Relaxed structures: As2SSe2

In As2SSe2, one Se atom in 12 (3-fold site) was replaced by Cl or Te. All runs used one cell of 30 atoms, in which the atoms and the lattice relaxed.

As2SSe2 (C2/m), relaxed in HSE06+D3 (VASP):
{"group": "C2/m", "cell": {"a": 14.05, "b": 3.641, "c": 9.461, "beta": 96.71}, "sites": [["As", "4i", 0.1076, 0, 0.4212], ["As", "4i", 0.204, 0.5, 0.1281], ["S", "4i", 0.1489, 0, 0.9474], ["Se", "4i", 0.0241, 0.5, 0.2822], ["Se", "4i", 0.2392, 0.5, 0.6731]]}

As2SSe2 (C2/m), relaxed in rVV10 (our DFT code):
{"group": "C2/m", "cell": {"a": 13.575, "b": 3.778, "c": 9.597, "beta": 97.36}, "sites": [["As", "4i", 0.1075, 0, 0.4228], ["As", "4i", 0.2065, 0.5, 0.1315], ["S", "4i", 0.1383, 0, 0.9594], ["Se", "4i", 0.0218, 0.5, 0.2741], ["Se", "4i", 0.2267, 0.5, 0.6655]]}

As2SSe2 (C2/m), relaxed in r2SCAN+D3(BJ)-ATM (our DFT code):
{"group": "C2/m", "cell": {"a": 13.85, "b": 3.668, "c": 9.49, "beta": 95.95}, "sites": [["As", "4i", 0.1075, 0, 0.4212], ["As", "4i", 0.2058, 0.5, 0.1302], ["S", "4i", 0.1448, 0, 0.9543], ["Se", "4i", 0.0241, 0.5, 0.2804], ["Se", "4i", 0.2348, 0.5, 0.6713]]}

Cl substituting for Se (3-fold site) in As2SSe2 (C2/m), 1 in 12, spin-polarized, relaxed in HSE06+D3 (VASP) (doubtful: two programs disagree under rVV10):
30
Lattice="7.0798 -5.4376 -0.0183 7.0798 5.4376 -0.0183 -1.0245 0 9.47" pbc="T T T"
S 12.043 -0.079 0.445
S 4.949 -1.813 0.521
S 4.964 1.892 0.464
As 9.88 -0.01 1.046
As 2.8 1.823 1.064
As 2.912 -1.813 1.401
Se 7.067 -3.655 2.668
Se 7.067 0.03 2.668
Se 7.169 3.625 2.71
Se 3.38 0.002 3.088
Se 10.459 1.81 3.069
Cl 10.517 -1.813 3.432
As 1.114 0.014 3.997
As 8.194 1.798 3.979
As 7.553 -1.813 4.154
As 5.196 -1.813 5.359
As 11.989 -0.003 5.351
As 4.91 1.815 5.369
Se 9.785 0.05 6.333
Se 2.705 1.763 6.351
Se 2.535 -1.813 6.523
Se 5.983 3.625 6.645
Se 5.992 -3.645 6.727
Se 5.992 0.02 6.727
As 3.273 -0.035 8.111
As 10.353 1.847 8.093
As 10.521 -1.813 8.3
S 8.312 -1.813 8.881
S 1.168 0.16 9.023
S 8.247 1.652 9.004

Cl substituting for Se (3-fold site) in As2SSe2 (C2/m), 1 in 12, spin-polarized, relaxed in rVV10 (our DFT code) (doubtful: two programs disagree under rVV10):
30
Lattice="6.8334 -5.6444 -0.0906 6.8334 5.6444 -0.0906 -1.0877 0 9.5077" pbc="T T T"
S 11.767 -0.061 0.205
S 4.917 -1.881 0.326
S 4.933 1.943 0.295
As 9.533 -0.02 1.033
As 2.7 1.902 1.123
As 2.82 -1.881 1.346
Se 6.811 -3.777 2.5
Se 6.811 0.014 2.5
Se 6.886 3.763 2.574
Se 10.25 1.886 3.061
Cl 10.274 -1.881 3.169
Se 3.416 -0.005 3.152
As 7.888 1.878 3.938
As 7.328 -1.881 4.04
As 1.055 0.003 4.029
As 4.894 -1.881 5.277
As 11.551 -0.009 5.285
As 4.718 1.89 5.375
Se 9.219 0.021 6.156
Se 2.386 1.86 6.247
Se 2.193 -1.881 6.425
Se 5.731 -3.763 6.763
Se 5.731 0 6.763
Se 5.701 3.763 6.854
As 9.854 1.911 7.992
As 3.021 -0.029 8.083
As 10.027 -1.881 8.164
S 7.703 -1.881 9.014
S 0.866 0.139 9.15
S 7.7 1.743 9.059

Cl substituting for Se (3-fold site) in As2SSe2 (C2/m), 1 in 12, spin-polarized, relaxed in r2SCAN+D3(BJ) (our DFT code) (doubtful: two programs disagree under rVV10):
30
Lattice="6.9446 -5.4749 0.0064 6.9446 5.4749 0.0064 -0.9721 0 9.3851" pbc="T T T"
S 4.926 -1.825 0.445
S 11.881 -0.06 0.406
S 4.936 1.885 0.4
As 9.718 -0.01 1.135
As 2.774 1.835 1.129
As 2.873 -1.825 1.38
Se 6.964 -3.677 2.629
Se 6.964 0.027 2.629
Se 7.057 3.65 2.681
Se 3.41 -0.006 3.116
Se 10.355 1.831 3.122
Cl 10.425 -1.825 3.33
As 1.119 0.009 3.983
As 8.063 1.816 3.99
As 7.446 -1.825 4.123
As 5.085 -1.825 5.319
As 11.802 -0.006 5.365
As 4.858 1.831 5.358
Se 9.549 0.029 6.269
Se 2.605 1.796 6.262
Se 2.423 -1.825 6.436
Se 5.894 -3.656 6.729
Se 5.894 0.006 6.729
Se 5.875 3.65 6.719
As 3.205 -0.034 8.046
As 10.15 1.859 8.052
As 10.296 -1.825 8.2
S 8.073 -1.825 8.929
S 1.096 0.138 9.025
S 8.041 1.687 9.032

Cl substituting for Se (3-fold site) in As2SSe2 (C2/m), 1 in 12, spin-polarized, relaxed in r2SCAN+D3(BJ)-ATM (our DFT code):
30
Lattice="7.0022 -5.4749 0.0125 7.0022 5.4749 0.0125 -0.9721 0 9.4297" pbc="T T T"
S 11.962 -0.063 0.431
S 4.96 1.888 0.418
S 4.952 -1.825 0.464
As 9.799 -0.011 1.137
As 2.796 1.836 1.124
As 2.898 -1.825 1.389
Se 7.022 -3.677 2.662
Se 7.022 0.027 2.662
Se 7.121 3.65 2.713
Se 3.421 -0.002 3.12
Se 10.423 1.827 3.133
Cl 10.505 -1.825 3.381
As 1.133 0.012 3.998
As 8.135 1.813 4.011
As 7.507 -1.825 4.155
As 5.148 -1.825 5.353
As 11.894 -0.008 5.397
As 4.892 1.833 5.384
Se 9.649 0.032 6.321
Se 2.647 1.793 6.308
Se 2.46 -1.825 6.483
Se 5.929 3.65 6.723
Se 5.942 -3.66 6.757
Se 5.942 0.01 6.757
As 3.242 -0.035 8.089
As 10.244 1.86 8.101
As 10.394 -1.825 8.256
S 8.175 -1.825 8.958
S 1.133 0.144 9.061
S 8.135 1.681 9.074

Cl substituting for Se (3-fold site) in As2SSe2 (C2/m), 1 in 12, spin-polarized, relaxed in LDA (CP2K) (doubtful):
30
Lattice="6.502 -5.4718 -0.0668 6.502 5.4718 -0.0668 -1.0069 0 9.0287" pbc="T T T"
S 4.746 -1.824 0.229
S 11.265 -0.009 0.153
S 4.763 1.833 0.219
As 9.03 -0.009 1.09
As 2.528 1.832 1.157
As 2.592 -1.824 1.255
Se 6.537 -3.671 2.36
Se 6.537 0.023 2.36
Se 6.625 3.648 2.444
Cl 9.848 -1.824 2.964
Se 9.875 1.813 2.99
Se 3.373 0.011 3.056
As 6.998 -1.824 3.906
As 7.557 1.835 3.899
As 1.055 -0.011 3.966
As 4.546 -1.824 4.916
As 11.021 -0.008 4.983
As 4.519 1.832 5.05
Se 8.708 -0.022 5.854
Se 2.206 1.846 5.92
Se 2.031 -1.824 5.996
Se 5.426 -3.643 6.463
Se 5.426 -0.005 6.463
Se 5.443 3.648 6.58
As 9.468 1.826 7.634
As 9.553 -1.824 7.705
As 2.966 -0.002 7.701
S 7.274 -1.824 8.644
S 7.273 1.749 8.703
S 0.771 0.075 8.77

Te substituting for Se (3-fold site) in As2SSe2 (C2/m), 1 in 12, relaxed in HSE06+D3 (VASP):
30
Lattice="6.9926 -5.485 -0.0302 6.9926 5.485 -0.0302 -1.0258 0 9.4927" pbc="T T T"
S 4.845 -1.828 0.434
S 11.856 0.044 0.393
S 4.863 1.785 0.423
As 2.699 -1.828 1.162
As 9.727 0.027 1.163
As 2.734 1.801 1.193
Se 7.032 3.657 2.649
Se 7.032 -3.658 2.656
Se 7.032 0.001 2.656
Se 3.32 -0.018 3.041
Se 10.313 1.846 3.011
Te 10.468 -1.828 3.145
As 8.076 1.832 3.944
As 7.96 -1.828 4.01
As 1.083 -0.003 3.974
As 4.939 -1.828 5.533
As 11.896 0.025 5.477
As 4.904 1.803 5.507
Se 2.657 -1.828 6.324
Se 9.631 -0.01 6.354
Se 2.638 1.839 6.384
Se 5.931 3.657 6.761
Se 5.922 -3.65 6.862
Se 5.922 -0.006 6.862
As 10.208 -1.828 8.19
As 3.227 -0.006 8.25
As 10.22 1.834 8.219
S 8.096 -1.828 8.972
S 1.083 -0.01 8.985
S 8.076 1.838 8.955

Te substituting for Se (3-fold site) in As2SSe2 (C2/m), 1 in 12, relaxed in rVV10 (our DFT code):
30
Lattice="6.8021 -5.6911 -0.1059 6.8021 5.6911 -0.1059 -1.103 0 9.6127" pbc="T T T"
S 11.655 0.036 0.185
S 4.867 -1.897 0.291
S 4.853 1.861 0.291
As 9.465 0.035 1.099
As 2.658 -1.897 1.176
As 2.663 1.862 1.205
Se 6.782 -3.799 2.532
Se 6.782 0.005 2.532
Se 6.822 3.794 2.505
Se 10.15 1.903 3.019
Te 10.282 -1.897 3.093
Se 3.348 -0.006 3.125
As 7.816 1.9 3.918
As 7.684 -1.897 3.963
As 1.013 -0.003 4.024
As 11.516 0.018 5.412
As 4.745 -1.897 5.52
As 4.714 1.879 5.517
Se 2.368 -1.897 6.307
Se 9.15 -0.002 6.254
Se 2.348 1.899 6.359
Se 5.71 -3.774 6.944
Se 5.71 -0.021 6.944
Se 5.714 3.794 6.874
As 9.798 -1.897 8.169
As 9.824 1.909 8.17
As 3.022 -0.012 8.276
S 7.629 -1.897 9.084
S 7.617 1.931 9.06
S 0.815 -0.034 9.166

Te substituting for Se (3-fold site) in As2SSe2 (C2/m), 1 in 12, relaxed in r2SCAN+D3(BJ) (our DFT code):
30
Lattice="6.8757 -5.5218 -0.0052 6.8757 5.5218 -0.0052 -0.9748 0 9.4769" pbc="T T T"
S 4.846 -1.841 0.392
S 11.726 0.04 0.379
S 4.851 1.801 0.384
As 2.689 -1.841 1.193
As 9.591 0.031 1.22
As 2.715 1.81 1.225
Se 6.941 3.681 2.632
Se 6.923 -3.683 2.653
Se 6.923 0.001 2.653
Se 3.339 -0.015 3.084
Se 10.214 1.856 3.079
Te 10.369 -1.841 3.195
As 7.832 -1.841 4.032
As 1.076 -0.004 3.979
As 7.952 1.844 3.973
As 4.88 -1.841 5.537
As 11.712 0.022 5.501
As 4.836 1.819 5.507
Se 2.574 -1.841 6.307
Se 9.426 -0.003 6.356
Se 2.55 1.844 6.362
Se 5.849 3.681 6.79
Se 5.844 -3.671 6.896
Se 5.844 -0.011 6.896
As 10.042 -1.841 8.208
As 3.185 -0.009 8.224
As 10.061 1.85 8.219
S 1.031 -0.017 9.039
S 7.906 1.858 9.034
S 7.925 -1.841 9.052

Te substituting for Se (3-fold site) in As2SSe2 (C2/m), 1 in 12, relaxed in r2SCAN+D3(BJ)-ATM (our DFT code):
30
Lattice="6.933 -5.5238 -0.0035 6.933 5.5238 -0.0035 -0.9808 0 9.5182" pbc="T T T"
S 4.865 -1.841 0.408
S 11.805 0.04 0.396
S 4.872 1.801 0.4
As 2.707 -1.841 1.193
As 9.668 0.029 1.22
As 2.735 1.812 1.224
Se 6.984 -3.684 2.675
Se 6.984 0.002 2.675
Se 7 3.683 2.658
Se 3.349 -0.016 3.085
Se 10.282 1.858 3.082
Te 10.435 -1.841 3.202
As 7.901 -1.841 4.047
As 1.09 -0.004 3.99
As 8.023 1.845 3.987
As 11.81 0.021 5.537
As 4.877 1.82 5.54
As 4.916 -1.841 5.567
Se 2.615 -1.841 6.345
Se 9.527 -0.005 6.397
Se 2.594 1.846 6.4
Se 5.898 3.683 6.818
Se 5.891 -3.673 6.918
Se 5.891 -0.01 6.918
As 10.131 -1.841 8.251
As 3.215 -0.008 8.267
As 10.148 1.85 8.264
S 8.012 -1.841 9.079
S 1.061 -0.015 9.064
S 7.994 1.856 9.06

Te substituting for Se (3-fold site) in As2SSe2 (C2/m), 1 in 12, relaxed in LDA (CP2K) (doubtful: it relaxed to a cell whose proportions differ from the given one's by over 8%):
30
Lattice="6.48 -5.5283 -0.0585 6.48 5.5283 -0.0585 -0.9906 0 9.1221" pbc="T T T"
S 4.711 -1.843 0.236
S 11.161 0.026 0.169
S 4.681 1.817 0.227
As 8.967 0.045 1.122
As 2.53 -1.843 1.199
As 2.487 1.798 1.181
Se 6.513 -3.697 2.447
Se 6.513 0.011 2.447
Se 6.567 3.686 2.429
Te 9.912 -1.843 3.014
Se 3.313 -0.001 3.04
Se 9.793 1.844 2.981
As 7.368 -1.843 3.911
As 7.493 1.844 3.899
As 1.013 -0.001 3.957
As 11 0.021 5.1
As 4.547 -1.843 5.165
As 4.52 1.822 5.159
Se 8.663 0.003 5.935
Se 2.196 -1.843 5.958
Se 2.183 1.84 5.994
Se 5.451 -3.655 6.642
Se 5.451 -0.03 6.642
Se 5.443 3.686 6.578
As 9.421 -1.843 7.789
As 2.958 -0.013 7.832
As 9.438 1.856 7.774
S 7.247 -1.843 8.746
S 7.24 1.88 8.724
S 0.76 -0.037 8.782
